Relaxed surfaces of BiNb3O9 (P21/m)

Miller indices refer to the conventional cell with roughly a = 5.4 Å, b = 7.6 Å, c = 8.4 Å, beta = 92.1°. A slab's termination, or an adsorbate's site, needn't be the most stable one. Unless it was free, the lattice is the bulk crystal's, which may come from another functional.

A (10-2) slab (6 Bi, 18 Nb and 54 O atoms), relaxed in r2SCAN with the first 26 atoms held:
78
Lattice="7.5318 0 0 0 13.3137 0 0 0 24.2577" pbc="T T F"
O 4.195 8.718 10.724
O 7.103 8.718 10.724
O 0.291 5.702 11.02
O 3.475 5.702 11.02
O 1.883 3.349 11.506
Bi 5.649 6.792 11.599
O 5.649 13.02 11.722
Nb 3.821 3.67 11.884
Nb 7.477 3.67 11.884
O 0.392 11.371 11.87
O 3.374 11.371 11.87
O 5.649 4.414 12.033
Nb 0 0 12.129
Nb 3.766 0 12.129
O 1.883 8.899 12.225
O 4.157 1.943 12.387
O 7.14 1.943 12.387
Nb 0.055 9.644 12.374
Nb 3.711 9.644 12.374
O 1.883 0.293 12.536
Bi 1.883 6.522 12.659
O 5.649 9.965 12.751
O 4.057 7.612 13.238
O 7.241 7.612 13.238
O 0.429 4.596 13.533
O 3.337 4.596 13.533
O 4.306 4.433 7.577
O 6.991 4.433 7.577
O 0.297 1.368 7.762
O 3.469 1.368 7.762
O 1.883 12.499 7.93
Bi 5.649 2.822 8.225
O 5.649 13.068 8.168
O 0.309 7.2 8.28
O 3.457 7.2 8.28
O 5.649 8.776 8.286
Nb 0.067 12.96 8.447
Nb 3.699 12.96 8.447
O 3.977 10.908 8.525
O 7.321 10.908 8.525
O 1.883 4.723 8.841
Nb 3.829 9.096 8.885
Nb 7.469 9.096 8.885
O 1.883 9.218 8.9
Nb 0.017 5.507 8.952
Nb 3.749 5.507 8.952
Bi 1.883 2.505 9.149
O 5.649 5.882 9.471
O 4.096 3.372 9.944
O 7.202 3.372 9.944
O 0.361 0.218 10.191
O 3.405 0.218 10.191
O 4.127 13.096 14.067
O 7.171 13.096 14.067
O 0.33 9.942 14.314
O 3.436 9.942 14.314
O 1.883 7.432 14.787
Bi 5.649 10.809 15.109
Nb 3.783 7.807 15.306
Nb 7.515 7.807 15.306
O 5.649 4.095 15.357
Nb 0.063 4.217 15.372
Nb 3.703 4.217 15.372
O 5.649 8.591 15.416
O 0.211 2.406 15.733
O 3.555 2.406 15.733
Nb 3.833 0.353 15.811
Nb 7.465 0.353 15.811
O 1.883 4.538 15.972
O 4.075 6.114 15.978
O 7.223 6.114 15.978
Bi 1.883 10.492 16.033
O 1.883 0.245 16.09
O 5.649 0.814 16.328
O 4.063 11.945 16.496
O 7.235 11.945 16.496
O 0.54 8.881 16.68
O 3.225 8.881 16.68

A (10-2) slab with H added as an adsorbate (6 Bi, 1 H, 18 Nb and 54 O atoms, net moment 0.3 μB), relaxed in r2SCAN with the first 40 atoms held:
79
Lattice="7.5318 0 0 0 13.3137 0 0 0 24.2577" pbc="T T F"
O 4.306 4.433 6.327
O 6.991 4.433 6.327
O 0.297 1.368 6.512
O 3.469 1.368 6.512
O 1.883 12.499 6.68
O 5.649 13.068 6.918
Bi 5.649 2.822 6.975
O 0.309 7.2 7.03
O 3.457 7.2 7.03
O 5.649 8.776 7.036
Nb 0.067 12.96 7.197
Nb 3.699 12.96 7.197
O 3.977 10.908 7.275
O 7.321 10.908 7.275
O 1.883 4.723 7.591
Nb 3.829 9.096 7.635
Nb 7.469 9.096 7.635
Nb 0.017 5.507 7.702
Nb 3.749 5.507 7.702
O 1.883 9.218 7.65
Bi 1.883 2.505 7.899
O 5.649 5.882 8.221
O 4.096 3.372 8.694
O 7.202 3.372 8.694
O 0.361 0.218 8.941
O 3.405 0.218 8.941
O 4.195 8.718 9.474
O 7.103 8.718 9.474
O 0.291 5.702 9.77
O 3.475 5.702 9.77
O 1.883 3.349 10.256
Bi 5.649 6.792 10.349
O 5.649 13.02 10.472
Nb 3.821 3.67 10.634
Nb 7.477 3.67 10.634
O 0.392 11.371 10.62
O 3.374 11.371 10.62
O 5.649 4.414 10.783
Nb 0 0 10.879
Nb 3.766 0 10.879
O 1.884 8.912 10.89
O 1.883 0.297 11.242
O 4.148 1.952 11.158
O 7.155 1.958 11.181
Nb 3.695 9.658 11.193
Bi 1.842 6.677 11.316
Nb 0.036 9.678 11.251
O 5.639 9.979 11.539
O 7.281 7.631 12.022
O 4.016 7.651 12.055
O 0.372 4.542 12.41
O 3.388 4.454 12.442
O 4.114 13.059 12.866
O 7.207 13.052 12.891
O 0.39 9.939 13.126
O 3.448 10.024 13.134
O 1.876 7.446 13.567
Bi 5.487 10.799 13.865
Nb 3.762 7.753 14.091
Nb 7.521 7.847 14.108
Nb 3.696 4.147 14.241
Nb 0.042 4.255 14.208
O 5.631 8.582 14.18
O 5.652 4.029 14.38
O 0.21 2.319 14.462
Nb 3.805 0.324 14.586
Nb 7.482 0.461 14.551
O 3.56 2.278 14.575
O 4.042 6.081 14.779
O 7.234 6.131 14.755
O 1.863 0.103 14.87
O 1.867 4.416 14.864
Bi 1.939 10.497 14.91
O 5.654 0.663 15.147
O 4.038 11.831 15.31
O 0.528 8.868 15.513
O 3.236 8.861 15.474
O 7.247 11.948 15.583
H 6.604 11.964 16.302

A (10-2) slab with H added as an adsorbate (6 Bi, 1 H, 18 Nb and 54 O atoms, net moment 0.3 μB), relaxed in r2SCAN with the first 40 atoms held:
79
Lattice="7.5318 0 0 0 13.3137 0 0 0 24.2577" pbc="T T F"
O 4.306 4.433 6.327
O 6.991 4.433 6.327
O 0.297 1.368 6.512
O 3.469 1.368 6.512
O 1.883 12.499 6.68
O 5.649 13.068 6.918
Bi 5.649 2.822 6.975
O 0.309 7.2 7.03
O 3.457 7.2 7.03
O 5.649 8.776 7.036
Nb 0.067 12.96 7.197
Nb 3.699 12.96 7.197
O 3.977 10.908 7.275
O 7.321 10.908 7.275
O 1.883 4.723 7.591
Nb 3.829 9.096 7.635
Nb 7.469 9.096 7.635
Nb 0.017 5.507 7.702
Nb 3.749 5.507 7.702
O 1.883 9.218 7.65
Bi 1.883 2.505 7.899
O 5.649 5.882 8.221
O 4.096 3.372 8.694
O 7.202 3.372 8.694
O 0.361 0.218 8.941
O 3.405 0.218 8.941
O 4.195 8.718 9.474
O 7.103 8.718 9.474
O 0.291 5.702 9.77
O 3.475 5.702 9.77
O 1.883 3.349 10.256
Bi 5.649 6.792 10.349
O 5.649 13.02 10.472
Nb 3.821 3.67 10.634
Nb 7.477 3.67 10.634
O 0.392 11.371 10.62
O 3.374 11.371 10.62
O 5.649 4.414 10.783
Nb 0 0 10.879
Nb 3.766 0 10.879
O 1.886 8.876 10.891
O 4.148 1.95 11.149
O 1.883 0.293 11.239
O 7.151 1.959 11.156
Nb 0.03 9.678 11.229
Nb 3.712 9.683 11.237
Bi 1.82 6.665 11.292
O 5.649 9.919 11.486
O 4.061 7.579 12.055
O 7.279 7.623 12.067
O 3.404 4.44 12.449
O 0.372 4.514 12.426
O 4.09 13.091 12.88
O 7.19 13.117 12.86
O 3.411 9.888 13.133
O 0.395 9.955 13.119
O 1.899 7.472 13.611
Nb 3.812 7.78 13.981
Nb 7.524 7.834 14.111
Bi 5.594 10.928 14.066
Nb 0.069 4.213 14.23
Nb 3.715 4.156 14.248
O 5.632 8.603 14.264
O 5.668 4.06 14.419
O 0.234 2.319 14.496
Nb 3.798 0.341 14.605
Nb 7.468 0.406 14.569
O 3.578 2.298 14.596
O 4.066 6.137 14.711
O 7.266 6.143 14.773
Bi 1.703 10.628 14.836
O 1.876 0.108 14.924
O 1.898 4.455 14.883
O 5.675 0.675 15.144
O 7.277 11.813 15.262
O 4.079 11.878 15.338
O 0.557 8.897 15.523
O 3.231 8.86 15.61
H 2.669 8.349 16.209

A (10-2) slab with H added as an adsorbate (6 Bi, 1 H, 18 Nb and 54 O atoms, net moment 0.3 μB), relaxed in r2SCAN with the first 40 atoms held:
79
Lattice="7.5318 0 0 0 13.3137 0 0 0 24.2577" pbc="T T F"
O 4.306 4.433 6.327
O 6.991 4.433 6.327
O 0.297 1.368 6.512
O 3.469 1.368 6.512
O 1.883 12.499 6.68
O 5.649 13.068 6.918
Bi 5.649 2.822 6.975
O 0.309 7.2 7.03
O 3.457 7.2 7.03
O 5.649 8.776 7.036
Nb 0.067 12.96 7.197
Nb 3.699 12.96 7.197
O 3.977 10.908 7.275
O 7.321 10.908 7.275
O 1.883 4.723 7.591
Nb 3.829 9.096 7.635
Nb 7.469 9.096 7.635
Nb 0.017 5.507 7.702
Nb 3.749 5.507 7.702
O 1.883 9.218 7.65
Bi 1.883 2.505 7.899
O 5.649 5.882 8.221
O 4.096 3.372 8.694
O 7.202 3.372 8.694
O 0.361 0.218 8.941
O 3.405 0.218 8.941
O 4.195 8.718 9.474
O 7.103 8.718 9.474
O 0.291 5.702 9.77
O 3.475 5.702 9.77
O 1.883 3.349 10.256
Bi 5.649 6.792 10.349
O 5.649 13.02 10.472
Nb 3.821 3.67 10.634
Nb 7.477 3.67 10.634
O 0.392 11.371 10.62
O 3.374 11.371 10.62
O 5.649 4.414 10.783
Nb 0 0 10.879
Nb 3.766 0 10.879
O 1.877 8.905 10.887
O 1.884 0.295 11.25
O 4.14 1.961 11.186
O 7.15 1.955 11.157
Nb 0.049 9.672 11.222
Nb 3.721 9.676 11.231
Bi 1.894 6.687 11.303
O 5.649 9.958 11.529
O 4.01 7.633 12.03
O 7.277 7.632 12.057
O 3.414 4.518 12.438
O 0.368 4.449 12.45
O 4.125 13.026 12.861
O 7.179 13.081 12.862
O 3.368 9.917 13.133
O 0.354 9.979 13.137
O 1.878 7.383 13.592
Bi 5.727 10.81 13.967
Nb 7.521 7.756 14.091
Nb 3.757 7.863 14.078
Nb 0.065 4.169 14.25
Nb 3.755 4.319 14.238
O 5.65 8.553 14.211
O 5.607 3.896 14.369
Nb 3.855 0.223 14.604
Nb 7.474 0.341 14.579
O 0.302 2.302 14.653
O 1.886 0.108 14.849
O 3.331 2.319 14.789
O 1.882 4.453 14.841
O 4.095 6.126 14.755
O 7.19 6.057 14.763
H 2.363 2.315 14.916
Bi 1.839 10.489 14.894
O 5.62 0.802 15.057
O 4.101 11.863 15.343
O 7.199 11.907 15.316
O 0.519 8.85 15.474
O 3.214 8.875 15.493

A (10-2) slab (6 Bi, 18 Nb and 54 O atoms), relaxed in r2SCAN with the first 40 atoms held:
78
Lattice="7.5318 0 0 0 13.3137 0 0 0 24.2577" pbc="T T F"
O 4.306 4.433 6.327
O 6.991 4.433 6.327
O 0.297 1.368 6.512
O 3.469 1.368 6.512
O 1.883 12.499 6.68
O 5.649 13.068 6.918
Bi 5.649 2.822 6.975
O 0.309 7.2 7.03
O 3.457 7.2 7.03
O 5.649 8.776 7.036
Nb 0.067 12.96 7.197
Nb 3.699 12.96 7.197
O 3.977 10.908 7.275
O 7.321 10.908 7.275
O 1.883 4.723 7.591
Nb 3.829 9.096 7.635
Nb 7.469 9.096 7.635
Nb 0.017 5.507 7.702
Nb 3.749 5.507 7.702
O 1.883 9.218 7.65
Bi 1.883 2.505 7.899
O 5.649 5.882 8.221
O 4.096 3.372 8.694
O 7.202 3.372 8.694
O 0.361 0.218 8.941
O 3.405 0.218 8.941
O 4.195 8.718 9.474
O 7.103 8.718 9.474
O 0.291 5.702 9.77
O 3.475 5.702 9.77
O 1.883 3.349 10.256
Bi 5.649 6.792 10.349
O 5.649 13.02 10.472
Nb 3.821 3.67 10.634
Nb 7.477 3.67 10.634
O 0.392 11.371 10.62
O 3.374 11.371 10.62
O 5.649 4.414 10.783
Nb 0 0 10.879
Nb 3.766 0 10.879
O 1.88 8.896 10.903
O 4.159 1.939 11.132
O 7.138 1.939 11.133
O 1.883 0.324 11.219
Bi 1.879 6.697 11.331
Nb 0.035 9.67 11.258
Nb 3.719 9.668 11.256
O 5.647 9.92 11.528
O 4.018 7.631 12.042
O 7.281 7.627 12.041
O 0.378 4.444 12.431
O 3.398 4.442 12.433
O 4.089 13.096 12.845
O 7.205 13.094 12.845
O 0.402 9.955 13.115
O 3.363 9.96 13.113
O 1.882 7.422 13.571
Nb 3.778 7.769 14.106
Nb 7.516 7.77 14.108
Bi 5.647 10.856 14.076
Nb 0.072 4.156 14.244
Nb 3.716 4.154 14.243
O 5.648 8.556 14.204
O 5.65 3.998 14.379
Nb 3.815 0.336 14.585
Nb 7.479 0.335 14.584
O 0.237 2.303 14.576
O 3.526 2.302 14.579
O 4.064 6.078 14.769
O 7.232 6.076 14.767
O 1.881 0.114 14.898
O 1.884 4.447 14.868
Bi 1.882 10.471 14.899
O 5.648 0.729 15.091
O 4.081 11.878 15.302
O 7.215 11.877 15.301
O 0.527 8.844 15.488
O 3.238 8.847 15.486

A (10-2) slab (6 Bi, 18 Nb and 54 O atoms), relaxed in HSE06+D4 with the first 40 atoms held:
78
Lattice="7.5318 0 0 0 13.3137 0 0 0 24.2577" pbc="T T F"
O 4.306 4.433 6.327
O 6.991 4.433 6.327
O 0.297 1.368 6.512
O 3.469 1.368 6.512
O 1.883 12.499 6.68
O 5.649 13.068 6.918
Bi 5.649 2.822 6.975
O 0.309 7.2 7.03
O 3.457 7.2 7.03
O 5.649 8.776 7.036
Nb 0.067 12.96 7.197
Nb 3.699 12.96 7.197
O 3.977 10.908 7.275
O 7.321 10.908 7.275
O 1.883 4.723 7.591
Nb 3.829 9.096 7.635
Nb 7.469 9.096 7.635
Nb 0.017 5.507 7.702
Nb 3.749 5.507 7.702
O 1.883 9.218 7.65
Bi 1.883 2.505 7.899
O 5.649 5.882 8.221
O 4.096 3.372 8.694
O 7.202 3.372 8.694
O 0.361 0.218 8.941
O 3.405 0.218 8.941
O 4.195 8.718 9.474
O 7.103 8.718 9.474
O 0.291 5.702 9.77
O 3.475 5.702 9.77
O 1.883 3.349 10.256
Bi 5.649 6.792 10.349
O 5.649 13.02 10.472
Nb 3.821 3.67 10.634
Nb 7.477 3.67 10.634
O 0.392 11.371 10.62
O 3.374 11.371 10.62
O 5.649 4.414 10.783
Nb 0 0 10.879
Nb 3.766 0 10.879
O 1.883 8.918 10.888
O 4.136 1.939 11.105
O 7.162 1.939 11.105
O 1.883 0.289 11.199
Nb 0.035 9.68 11.224
Nb 3.73 9.68 11.224
Bi 1.883 6.734 11.294
O 5.649 9.92 11.5
O 4.013 7.639 12.01
O 7.285 7.639 12.01
O 0.359 4.421 12.418
O 3.407 4.421 12.418
O 4.084 13.113 12.82
O 7.214 13.113 12.82
O 0.386 9.954 13.073
O 3.38 9.954 13.073
O 1.883 7.454 13.516
Bi 5.649 10.842 14.036
Nb 3.778 7.773 14.052
Nb 7.52 7.773 14.052
Nb 0.056 4.149 14.217
Nb 3.71 4.149 14.217
O 5.649 8.54 14.152
O 5.649 4.032 14.345
Nb 3.817 0.339 14.551
Nb 7.48 0.339 14.551
O 0.206 2.31 14.553
O 3.56 2.31 14.553
O 4.034 6.086 14.699
O 7.264 6.086 14.699
O 1.883 0.144 14.834
O 1.883 4.422 14.808
Bi 1.883 10.45 14.821
O 5.649 0.715 15.03
O 4.081 11.892 15.239
O 7.217 11.892 15.239
O 0.525 8.851 15.419
O 3.241 8.851 15.419

A (10-2) slab with H added as an adsorbate (6 Bi, 1 H, 18 Nb and 54 O atoms, net moment 1 μB), relaxed in HSE06+D4 with the first 40 atoms held:
79
Lattice="7.5318 0 0 0 13.3137 0 0 0 24.2577" pbc="T T F"
O 4.306 4.433 6.327
O 6.991 4.433 6.327
O 0.297 1.368 6.512
O 3.469 1.368 6.512
O 1.883 12.499 6.68
O 5.649 13.068 6.918
Bi 5.649 2.822 6.975
O 0.309 7.2 7.03
O 3.457 7.2 7.03
O 5.649 8.776 7.036
Nb 0.067 12.96 7.197
Nb 3.699 12.96 7.197
O 3.977 10.908 7.275
O 7.321 10.908 7.275
O 1.883 4.723 7.591
Nb 3.829 9.096 7.635
Nb 7.469 9.096 7.635
Nb 0.017 5.507 7.702
Nb 3.749 5.507 7.702
O 1.883 9.218 7.65
Bi 1.883 2.505 7.899
O 5.649 5.882 8.221
O 4.096 3.372 8.694
O 7.202 3.372 8.694
O 0.361 0.218 8.941
O 3.405 0.218 8.941
O 4.195 8.718 9.474
O 7.103 8.718 9.474
O 0.291 5.702 9.77
O 3.475 5.702 9.77
O 1.883 3.349 10.256
Bi 5.649 6.792 10.349
O 5.649 13.02 10.472
Nb 3.821 3.67 10.634
Nb 7.477 3.67 10.634
O 0.392 11.371 10.62
O 3.374 11.371 10.62
O 5.649 4.414 10.783
Nb 0 0 10.879
Nb 3.766 0 10.879
O 1.878 8.937 10.881
O 4.13 1.959 11.137
Nb 3.67 9.662 11.144
O 1.887 0.278 11.207
O 7.171 1.965 11.151
Nb 0.01 9.699 11.231
Bi 1.822 6.698 11.285
O 5.628 9.99 11.54
O 7.279 7.641 11.984
O 3.997 7.683 12.024
O 0.366 4.527 12.392
O 3.405 4.458 12.414
O 4.138 13.041 12.815
O 7.237 13.077 12.861
O 0.392 9.929 13.069
O 3.459 10.052 13.084
O 1.864 7.479 13.516
Bi 5.411 10.763 13.811
Nb 3.74 7.761 14.039
Nb 7.516 7.862 14.062
O 5.613 8.567 14.112
Nb 3.715 4.15 14.201
Nb 0.048 4.265 14.186
O 5.656 4.089 14.328
Nb 3.82 0.336 14.516
Nb 7.507 0.489 14.522
O 3.617 2.288 14.511
O 0.173 2.352 14.498
O 1.899 0.168 14.71
O 4.01 6.107 14.717
O 7.271 6.155 14.703
O 1.884 4.405 14.793
Bi 1.925 10.523 14.853
O 5.661 0.602 15.057
O 3.983 11.835 15.235
O 0.494 8.898 15.447
O 3.222 8.897 15.393
O 7.453 12.172 15.739
H 6.689 12.122 16.319

A (10-2) slab (8 Bi, 24 Nb and 72 O atoms), relaxed in r2SCAN with the first 44 atoms held:
104
Lattice="7.5337 0 0 0 13.2853 0 0 0 27.617" pbc="T T F"
O 1.883 3.361 11.496
Bi 5.65 6.709 11.593
O 5.65 13.015 11.767
Nb 3.811 3.675 11.891
Nb 7.489 3.675 11.891
O 0.362 11.339 11.917
O 3.405 11.339 11.917
O 5.65 4.397 12.025
Nb 0 0 12.139
Nb 3.767 0 12.139
O 1.883 8.888 12.252
O 4.129 1.946 12.36
O 7.171 1.946 12.36
Nb 0.045 9.611 12.386
Nb 3.722 9.611 12.386
O 1.883 0.27 12.511
Bi 1.883 6.577 12.685
O 5.65 9.925 12.781
O 4.031 7.599 13.241
O 7.27 7.599 13.241
O 0.406 4.543 13.548
O 3.361 4.543 13.548
O 4.173 12.95 14.069
O 7.128 12.95 14.069
O 0.264 9.894 14.376
O 3.503 9.894 14.376
O 1.883 7.568 14.836
Bi 5.65 10.916 14.932
O 5.65 3.937 15.106
Nb 3.811 7.882 15.231
Nb 7.489 7.882 15.231
O 0.362 2.261 15.257
O 3.405 2.261 15.257
O 5.65 8.605 15.365
Nb 0 4.208 15.478
Nb 3.767 4.208 15.478
O 1.883 13.096 15.592
Nb 0.045 0.533 15.726
Nb 3.722 0.533 15.726
O 4.129 6.154 15.7
O 7.171 6.154 15.7
O 1.883 4.478 15.85
Bi 1.883 10.784 16.024
O 5.65 0.847 16.121
O 4.321 4.491 7.556
O 6.98 4.491 7.556
O 0.295 1.429 7.777
O 3.472 1.429 7.777
O 1.883 12.532 7.894
O 5.65 13.109 8.141
Bi 5.65 2.852 8.23
O 5.65 8.793 8.206
O 0.31 7.221 8.251
O 3.456 7.221 8.251
O 3.992 10.935 8.402
O 7.309 10.935 8.402
Nb 0.065 12.972 8.417
Nb 3.702 12.972 8.417
O 1.883 4.765 8.843
Nb 3.83 9.134 8.8
Nb 7.47 9.134 8.8
O 1.883 9.263 8.786
Nb 0.02 5.534 8.932
Nb 3.747 5.534 8.932
Bi 1.883 2.542 9.159
O 5.65 5.932 9.485
O 4.095 3.424 9.917
O 7.206 3.424 9.917
O 0.342 0.167 10.187
O 3.425 0.167 10.187
O 4.184 8.832 10.642
O 7.116 8.832 10.642
O 0.271 5.762 11.027
O 3.496 5.762 11.027
O 4.038 11.73 16.59
O 7.263 11.73 16.59
O 0.417 8.661 16.975
O 3.35 8.661 16.975
O 4.109 4.041 17.43
O 7.192 4.041 17.43
O 0.328 0.783 17.7
O 3.439 0.783 17.7
O 1.883 11.561 18.132
Bi 5.65 1.666 18.458
Nb 3.787 11.959 18.685
Nb 7.514 11.959 18.685
O 5.65 8.23 18.831
Nb 0.064 8.358 18.817
Nb 3.703 8.358 18.817
O 5.65 12.728 18.774
Nb 3.832 4.521 19.2
Nb 7.469 4.521 19.2
O 0.225 6.558 19.215
O 3.542 6.558 19.215
Bi 1.883 1.356 19.387
O 1.883 8.7 19.411
O 4.077 10.272 19.366
O 7.223 10.272 19.366
O 1.883 4.384 19.476
O 5.65 4.961 19.723
O 4.061 2.779 19.84
O 7.239 2.779 19.84
O 0.554 13.002 20.061
O 3.213 13.002 20.061

A (10-1) slab (6 Bi, 18 Nb and 54 O atoms), relaxed in r2SCAN with the first 26 atoms held:
78
Lattice="7.5337 0 0 0 9.6725 0 0 0 27.5608" pbc="T T F"
Bi 1.883 5.984 11.977
O 0.406 3.777 12.085
O 3.361 3.777 12.085
O 1.883 8.302 12.369
Nb 0.045 8.934 12.744
Nb 3.722 8.934 12.744
O 0.362 1.046 12.9
O 3.405 1.046 12.9
O 4.031 6.751 12.851
O 7.27 6.751 12.851
O 5.65 9.092 13.223
O 5.65 2.671 13.338
Nb 0 2.796 13.78
Nb 3.767 2.796 13.78
O 1.883 2.921 14.223
O 1.883 6.172 14.338
O 4.129 4.546 14.66
O 7.171 4.546 14.66
O 0.264 8.514 14.71
O 3.503 8.514 14.71
Nb 3.811 6.33 14.817
Nb 7.489 6.33 14.817
O 5.65 6.962 15.192
O 4.173 1.814 15.476
O 7.128 1.814 15.476
Bi 5.65 9.281 15.584
Bi 1.883 2.721 7.511
O 1.883 5.6 7.506
O 0.472 1.056 7.666
O 3.295 1.056 7.666
O 5.65 6.015 8.01
O 0.253 7.787 8.183
O 3.513 7.787 8.183
O 3.886 3.887 8.314
O 7.414 3.887 8.314
Nb 0.077 5.922 8.269
Nb 3.69 5.922 8.269
O 5.65 9.417 8.75
Nb 0.036 9.572 9.007
Nb 3.731 9.572 9.007
O 1.883 3.1 9.692
O 1.883 9.501 9.676
O 0.305 5.765 10.09
O 3.462 5.765 10.09
O 4.156 1.577 10.2
O 7.144 1.577 10.2
Nb 3.861 3.339 10.23
Nb 7.439 3.339 10.23
O 5.65 4.04 10.485
O 4.244 8.535 10.951
O 7.056 8.535 10.951
Bi 5.65 6.754 11.155
Bi 1.883 8.51 16.405
O 0.478 6.73 16.61
O 3.289 6.73 16.61
O 1.883 1.552 17.076
Nb 0.094 2.253 17.331
Nb 3.673 2.253 17.331
O 0.389 4.015 17.361
O 3.377 4.015 17.361
O 4.072 9.5 17.47
O 7.229 9.5 17.47
O 5.65 2.491 17.869
O 5.65 5.763 17.884
Nb 3.803 5.693 18.554
Nb 7.498 5.693 18.554
O 1.883 5.847 18.811
O 0.12 1.705 19.247
O 3.647 1.705 19.247
Nb 3.843 9.343 19.292
Nb 7.457 9.343 19.292
O 4.02 7.477 19.377
O 7.28 7.477 19.377
O 1.883 9.249 19.551
O 4.238 4.536 19.894
O 7.062 4.536 19.894
Bi 5.65 2.871 20.049
O 5.65 9.664 20.054

A (20-3) slab (12 Bi, 36 Nb and 108 O atoms), relaxed in r2SCAN with the first 52 atoms held:
156
Lattice="7.5337 0 0 0 22.611 0 0 0 25.6647" pbc="T T F"
O 1.883 8.774 11.314
O 0.362 11.247 11.345
O 3.405 11.247 11.345
Bi 1.883 6.424 11.401
O 5.65 12.927 11.444
Nb 0.045 9.469 11.553
Nb 3.722 9.469 11.553
O 0.264 18.927 11.601
O 3.503 18.927 11.601
O 1.883 16.558 11.712
O 4.173 21.994 11.749
O 7.128 21.994 11.749
Nb 0 13.14 11.851
Nb 3.767 13.14 11.851
O 0.406 4.285 11.954
O 3.361 4.285 11.954
O 5.65 9.721 11.99
O 4.031 7.352 12.101
O 7.27 7.352 12.101
Nb 3.811 16.811 12.149
Nb 7.489 16.811 12.149
O 1.883 13.352 12.259
Bi 5.65 19.856 12.302
O 4.129 15.032 12.358
O 7.171 15.032 12.358
O 5.65 17.505 12.388
O 0.362 1.776 13.307
O 3.405 1.776 13.307
O 1.883 21.914 13.276
O 5.65 3.456 13.406
Bi 1.883 19.563 13.363
Nb 0.045 22.608 13.516
Nb 3.722 22.608 13.516
O 0.264 9.455 13.563
O 3.503 9.455 13.563
O 1.883 7.087 13.674
O 4.173 12.523 13.711
O 7.128 12.523 13.711
Nb 0 3.668 13.813
Nb 3.767 3.668 13.813
O 0.406 17.425 13.916
O 3.361 17.425 13.916
O 5.65 0.249 13.952
Nb 3.811 7.339 14.111
Nb 7.489 7.339 14.111
O 4.031 20.492 14.063
O 7.27 20.492 14.063
O 1.883 3.881 14.221
O 4.129 5.561 14.32
O 7.171 5.561 14.32
Bi 5.65 10.384 14.264
O 5.65 8.034 14.35
O 0.283 7.5 7.048
O 3.483 7.5 7.048
O 1.883 5.229 7.102
O 3.817 11.02 7.429
O 7.483 11.02 7.429
O 4.011 14.552 7.372
O 7.289 14.552 7.372
O 5.65 5.817 7.519
O 5.65 8.942 7.535
Bi 1.883 2.291 7.665
Nb 0.086 5.753 7.718
Nb 3.681 5.753 7.718
Nb 3.787 9.278 7.922
Nb 7.513 9.278 7.922
O 1.883 12.77 7.951
O 4.288 18.086 7.961
O 7.012 18.086 7.961
O 0.441 0.875 8.217
O 3.325 0.875 8.217
Nb 3.783 13.015 8.221
Nb 7.517 13.015 8.221
O 3.937 3.812 8.253
O 7.364 3.812 8.253
O 1.883 9.223 8.339
Bi 5.65 16.395 8.35
O 5.65 12.6 8.605
O 0.368 20.708 9.158
O 3.399 20.708 9.158
O 1.883 18.189 9.353
O 0.297 6.081 9.544
O 3.47 6.081 9.544
Bi 1.883 15.967 9.542
Nb 0.015 18.921 9.512
Nb 3.752 18.921 9.512
O 5.65 22.348 9.478
O 1.883 3.263 9.742
O 4.221 8.915 9.794
O 7.079 8.915 9.794
Nb 0.028 22.524 9.775
Nb 3.738 22.524 9.775
O 0.346 13.694 9.997
O 3.421 13.694 9.997
O 5.65 19.207 10.048
O 4.02 16.712 10.109
O 7.281 16.712 10.109
Nb 3.844 3.56 10.195
Nb 7.456 3.56 10.195
O 1.883 0.111 10.377
O 5.65 4.501 10.424
O 4.231 1.885 10.527
O 7.069 1.885 10.527
Bi 5.65 6.739 10.477
O 0.465 14.923 15.138
O 3.302 14.923 15.138
Bi 1.883 10.069 15.188
O 1.883 12.307 15.241
O 5.65 16.697 15.287
Nb 0.077 13.248 15.47
Nb 3.689 13.248 15.47
O 0.253 0.096 15.555
O 3.514 0.096 15.555
O 1.883 20.212 15.616
O 4.112 3.114 15.668
O 7.188 3.114 15.668
O 0.454 7.893 15.871
O 3.312 7.893 15.871
O 5.65 13.545 15.922
Nb 3.795 16.895 15.889
Nb 7.505 16.895 15.889
Bi 5.65 0.841 16.122
O 4.064 10.726 16.121
O 7.237 10.726 16.121
O 1.883 17.071 16.186
Nb 3.782 20.498 16.152
Nb 7.519 20.498 16.152
O 5.65 21.23 16.312
O 4.135 18.711 16.507
O 7.165 18.711 16.507
O 1.883 4.208 17.06
Bi 1.883 0.413 17.315
O 5.65 7.585 17.326
Nb 0.017 3.793 17.444
Nb 3.75 3.793 17.444
O 0.17 12.996 17.411
O 3.597 12.996 17.411
O 4.208 15.933 17.448
O 7.092 15.933 17.448
O 5.65 4.038 17.713
Nb 0.02 7.53 17.742
Nb 3.746 7.53 17.742
O 0.522 21.333 17.703
O 3.245 21.333 17.703
Nb 3.853 11.055 17.947
Nb 7.448 11.055 17.947
Bi 5.65 14.517 18
O 1.883 7.865 18.129
O 1.883 10.991 18.145
O 0.051 5.788 18.236
O 3.716 5.788 18.236
O 0.244 2.256 18.293
O 3.522 2.256 18.293
O 4.05 9.307 18.617
O 7.25 9.307 18.617
O 5.65 11.579 18.563
